Relaxed structures from a DFT study of CN adsorbed on Rh(111) precovered with 4.0 C per nm²

They can include metastable forms and reference structures, such as a clean host or a free molecule. Learned potentials proposed many of the starting structures, and made any amorphous part.

A slab (C5NRh64), relaxed in rev-vdW-DF2 with the first 32 atoms held:
70
Lattice="10.7803 0 0 -5.3901 9.336 0 0 0 22.5" pbc="T T F"
Rh 0 1.556 6
Rh 2.695 1.556 6
Rh 5.39 1.556 6
Rh 8.085 1.556 6
Rh -1.347 3.89 6
Rh 1.347 3.89 6
Rh 4.043 3.89 6
Rh 6.738 3.89 6
Rh -2.695 6.224 6
Rh 0 6.224 6
Rh 2.695 6.224 6
Rh 5.39 6.224 6
Rh -4.043 8.558 6
Rh -1.348 8.558 6
Rh 1.348 8.558 6
Rh 4.043 8.558 6
Rh 1.347 0.778 8.2
Rh 4.043 0.778 8.2
Rh 6.738 0.778 8.2
Rh 9.433 0.778 8.2
Rh 0 3.112 8.2
Rh 2.695 3.112 8.2
Rh 5.39 3.112 8.2
Rh 8.085 3.112 8.2
Rh -1.347 5.446 8.2
Rh 1.347 5.446 8.2
Rh 4.043 5.446 8.2
Rh 6.738 5.446 8.2
Rh -2.695 7.78 8.2
Rh 0 7.78 8.2
Rh 2.695 7.78 8.2
Rh 5.39 7.78 8.2
Rh 8.081 0.002 10.347
Rh -1.351 7.008 10.345
Rh 5.397 0.001 10.38
Rh 10.774 0.002 10.364
Rh 1.351 2.339 10.37
Rh 4.037 2.336 10.376
Rh 6.731 2.33 10.368
Rh 9.432 2.329 10.364
Rh -2.69 4.669 10.371
Rh -0.005 4.68 10.37
Rh 2.697 4.663 10.356
Rh 5.382 4.67 10.376
Rh -4.044 7.008 10.362
Rh 1.347 7.003 10.378
Rh 4.039 6.995 10.371
Rh -2.697 9.334 10.367
Rh -1.368 3.857 12.542
Rh 5.418 6.264 12.542
Rh 5.349 1.557 12.579
Rh 8.087 1.632 12.598
Rh 1.265 3.885 12.598
Rh 6.758 3.91 12.589
Rh -2.77 6.19 12.6
Rh 0.006 6.207 12.596
Rh 2.697 6.264 12.594
Rh 4.074 8.518 12.603
Rh -1.339 8.613 12.604
Rh 1.307 8.554 12.598
Rh 2.71 1.544 12.657
Rh -0.037 1.605 12.66
Rh 4.07 3.876 12.673
Rh -4.075 8.519 12.657
C 8.088 0.016 13.583
C 2.618 4.695 13.61
C -1.377 7.009 13.592
C 1.318 0.776 13.68
C 5.463 3.093 14.087
N 5.646 2.978 15.26

A slab (C5NRh64), relaxed in rev-vdW-DF2 with the first 32 atoms held:
70
Lattice="10.7803 0 0 -5.3901 9.336 0 0 0 22.5" pbc="T T F"
Rh 0 1.556 6
Rh 2.695 1.556 6
Rh 5.39 1.556 6
Rh 8.085 1.556 6
Rh -1.347 3.89 6
Rh 1.347 3.89 6
Rh 4.043 3.89 6
Rh 6.738 3.89 6
Rh -2.695 6.224 6
Rh 0 6.224 6
Rh 2.695 6.224 6
Rh 5.39 6.224 6
Rh -4.043 8.558 6
Rh -1.348 8.558 6
Rh 1.348 8.558 6
Rh 4.043 8.558 6
Rh 1.347 0.778 8.2
Rh 4.043 0.778 8.2
Rh 6.738 0.778 8.2
Rh 9.433 0.778 8.2
Rh 0 3.112 8.2
Rh 2.695 3.112 8.2
Rh 5.39 3.112 8.2
Rh 8.085 3.112 8.2
Rh -1.347 5.446 8.2
Rh 1.347 5.446 8.2
Rh 4.043 5.446 8.2
Rh 6.738 5.446 8.2
Rh -2.695 7.78 8.2
Rh 0 7.78 8.2
Rh 2.695 7.78 8.2
Rh 5.39 7.78 8.2
Rh 1.34 2.333 10.349
Rh 6.724 7.006 10.348
Rh 5.403 0.004 10.414
Rh -1.343 2.332 10.37
Rh 4.034 2.334 10.359
Rh 6.731 2.333 10.364
Rh 0 4.664 10.366
Rh 2.704 4.658 10.384
Rh 5.392 4.68 10.372
Rh 8.076 4.671 10.372
Rh -1.353 7.013 10.374
Rh 1.35 7.009 10.361
Rh 4.027 7.018 10.389
Rh -5.389 9.334 10.371
Rh -2.702 9.326 10.366
Rh 2.69 9.332 10.358
Rh -1.39 3.92 12.542
Rh -1.355 8.578 12.535
Rh -0.053 1.543 12.604
Rh 2.728 1.505 12.6
Rh 5.32 1.528 12.58
Rh 8.085 1.655 12.595
Rh 1.334 3.93 12.598
Rh 4.034 3.9 12.582
Rh 6.771 3.903 12.591
Rh -2.664 6.193 12.608
Rh -0.086 6.175 12.6
Rh 2.72 6.157 12.618
Rh 5.332 6.202 12.629
Rh -4.041 8.583 12.603
Rh 4.072 8.559 12.601
Rh 1.314 8.568 12.731
C 8.184 0.119 13.636
C 1.335 2.332 13.587
C 1.305 6.858 13.639
C 6.728 7.005 13.622
C 5.646 3.213 14.014
N 4.824 2.61 14.67

A slab (C5NRh64), relaxed in rev-vdW-DF2 with the first 32 atoms held:
70
Lattice="10.7803 0 0 -5.3901 9.336 0 0 0 22.5" pbc="T T F"
Rh 0 1.556 6
Rh 2.695 1.556 6
Rh 5.39 1.556 6
Rh 8.085 1.556 6
Rh -1.347 3.89 6
Rh 1.347 3.89 6
Rh 4.043 3.89 6
Rh 6.738 3.89 6
Rh -2.695 6.224 6
Rh 0 6.224 6
Rh 2.695 6.224 6
Rh 5.39 6.224 6
Rh -4.043 8.558 6
Rh -1.348 8.558 6
Rh 1.348 8.558 6
Rh 4.043 8.558 6
Rh 1.347 0.778 8.2
Rh 4.043 0.778 8.2
Rh 6.738 0.778 8.2
Rh 9.433 0.778 8.2
Rh 0 3.112 8.2
Rh 2.695 3.112 8.2
Rh 5.39 3.112 8.2
Rh 8.085 3.112 8.2
Rh -1.347 5.446 8.2
Rh 1.347 5.446 8.2
Rh 4.043 5.446 8.2
Rh 6.738 5.446 8.2
Rh -2.695 7.78 8.2
Rh 0 7.78 8.2
Rh 2.695 7.78 8.2
Rh 5.39 7.78 8.2
Rh 8.079 4.674 10.349
Rh -0.004 0.006 10.395
Rh 5.387 0.011 10.378
Rh 1.351 2.332 10.364
Rh 4.041 2.33 10.364
Rh 6.744 2.333 10.365
Rh 9.433 2.33 10.364
Rh -0.004 4.682 10.376
Rh 2.692 4.674 10.351
Rh 5.388 4.688 10.394
Rh -4.038 7.006 10.38
Rh -1.35 7 10.367
Rh 1.352 7.002 10.365
Rh 4.041 7.003 10.379
Rh -2.708 9.333 10.361
Rh 2.701 9.332 10.362
Rh -0.006 1.621 12.531
Rh 5.386 1.585 12.533
Rh -0.005 6.256 12.53
Rh 2.694 1.613 12.597
Rh 8.08 1.609 12.598
Rh -1.304 3.864 12.614
Rh 1.283 3.866 12.615
Rh 4.085 3.851 12.605
Rh 6.679 3.851 12.611
Rh 5.385 6.194 12.558
Rh -2.678 6.26 12.602
Rh 2.672 6.26 12.599
Rh -1.3 8.529 12.612
Rh 1.284 8.53 12.611
Rh -4.071 8.566 12.699
Rh 4.056 8.565 12.7
C 2.769 0.062 13.632
C 7.994 0.057 13.636
C 2.689 4.669 13.595
C 8.074 4.67 13.599
C 5.388 7.731 14.088
N 5.38 6.866 14.925

A slab (C5NRh64), relaxed in rev-vdW-DF2 with the first 32 atoms held:
70
Lattice="10.7803 0 0 -5.3901 9.336 0 0 0 22.5" pbc="T T F"
Rh 0 1.556 6
Rh 2.695 1.556 6
Rh 5.39 1.556 6
Rh 8.085 1.556 6
Rh -1.347 3.89 6
Rh 1.347 3.89 6
Rh 4.043 3.89 6
Rh 6.738 3.89 6
Rh -2.695 6.224 6
Rh 0 6.224 6
Rh 2.695 6.224 6
Rh 5.39 6.224 6
Rh -4.043 8.558 6
Rh -1.348 8.558 6
Rh 1.348 8.558 6
Rh 4.043 8.558 6
Rh 1.347 0.778 8.2
Rh 4.043 0.778 8.2
Rh 6.738 0.778 8.2
Rh 9.433 0.778 8.2
Rh 0 3.112 8.2
Rh 2.695 3.112 8.2
Rh 5.39 3.112 8.2
Rh 8.085 3.112 8.2
Rh -1.347 5.446 8.2
Rh 1.347 5.446 8.2
Rh 4.043 5.446 8.2
Rh 6.738 5.446 8.2
Rh -2.695 7.78 8.2
Rh 0 7.78 8.2
Rh 2.695 7.78 8.2
Rh 5.39 7.78 8.2
Rh -1.351 2.343 10.349
Rh 8.09 0.012 10.356
Rh 1.351 2.344 10.379
Rh 4.037 2.334 10.352
Rh 6.731 2.354 10.371
Rh -2.697 4.683 10.39
Rh -0.003 4.662 10.365
Rh 2.691 4.667 10.375
Rh 5.402 4.666 10.369
Rh -4.04 7.009 10.362
Rh -1.359 7.002 10.358
Rh 1.34 7.007 10.368
Rh 4.043 7.007 10.363
Rh -2.683 9.32 10.387
Rh 0.01 9.327 10.394
Rh 5.374 9.33 10.396
Rh 1.356 3.919 12.525
Rh 6.726 3.912 12.516
Rh 2.644 1.547 12.632
Rh 5.428 1.549 12.615
Rh 0.041 1.557 12.613
Rh 8.03 1.575 12.602
Rh -1.345 3.95 12.598
Rh 4.034 3.947 12.612
Rh 0.067 6.189 12.596
Rh 2.684 6.173 12.606
Rh 5.319 6.198 12.6
Rh -4.076 8.636 12.612
Rh -1.32 8.617 12.605
Rh 1.365 8.63 12.579
Rh 4.023 8.602 12.559
Rh -2.713 6.224 12.732
C -1.351 2.366 13.609
C 4.044 2.35 13.625
C -1.207 7.059 13.637
C 6.57 7.073 13.655
C 2.694 7.491 14.026
N 2.697 8.535 14.642

A slab (C4Rh64), relaxed in rev-vdW-DF2 with the first 32 atoms held:
68
Lattice="10.7803 0 0 -5.3901 9.336 0 0 0 22.5" pbc="T T F"
Rh 0 1.556 6
Rh 2.695 1.556 6
Rh 5.39 1.556 6
Rh 8.085 1.556 6
Rh -1.347 3.89 6
Rh 1.347 3.89 6
Rh 4.043 3.89 6
Rh 6.738 3.89 6
Rh -2.695 6.224 6
Rh 0 6.224 6
Rh 2.695 6.224 6
Rh 5.39 6.224 6
Rh -4.043 8.558 6
Rh -1.348 8.558 6
Rh 1.348 8.558 6
Rh 4.043 8.558 6
Rh 1.347 0.778 8.2
Rh 4.043 0.778 8.2
Rh 6.738 0.778 8.2
Rh 9.433 0.778 8.2
Rh 0 3.112 8.2
Rh 2.695 3.112 8.2
Rh 5.39 3.112 8.2
Rh 8.085 3.112 8.2
Rh -1.347 5.446 8.2
Rh 1.347 5.446 8.2
Rh 4.043 5.446 8.2
Rh 6.738 5.446 8.2
Rh -2.695 7.78 8.2
Rh 0 7.78 8.2
Rh 2.695 7.78 8.2
Rh 5.39 7.78 8.2
Rh 6.725 7.01 10.349
Rh 0.003 -0.001 10.377
Rh -1.341 2.331 10.372
Rh 1.34 2.332 10.351
Rh 4.033 2.334 10.361
Rh 6.733 2.33 10.361
Rh 0.004 4.664 10.37
Rh 2.686 4.662 10.369
Rh 5.387 4.679 10.363
Rh 8.079 4.675 10.362
Rh -1.354 7.014 10.38
Rh 1.349 7.009 10.364
Rh 4.026 7.018 10.388
Rh -2.7 9.327 10.372
Rh 0.011 9.325 10.385
Rh 2.693 9.328 10.356
Rh 5.357 1.585 12.536
Rh -1.407 3.918 12.543
Rh 4.087 3.893 12.537
Rh 6.714 3.871 12.534
Rh -1.342 8.594 12.538
Rh -0.047 1.546 12.611
Rh 2.77 1.519 12.608
Rh 8.067 1.669 12.593
Rh 1.345 3.929 12.601
Rh -2.669 6.187 12.611
Rh -0.087 6.173 12.604
Rh 2.731 6.154 12.613
Rh 5.34 6.18 12.625
Rh -4.033 8.586 12.611
Rh 4.076 8.557 12.603
Rh 1.317 8.576 12.73
C 8.188 0.124 13.629
C 1.362 2.328 13.581
C 1.311 6.854 13.63
C 6.73 6.996 13.622
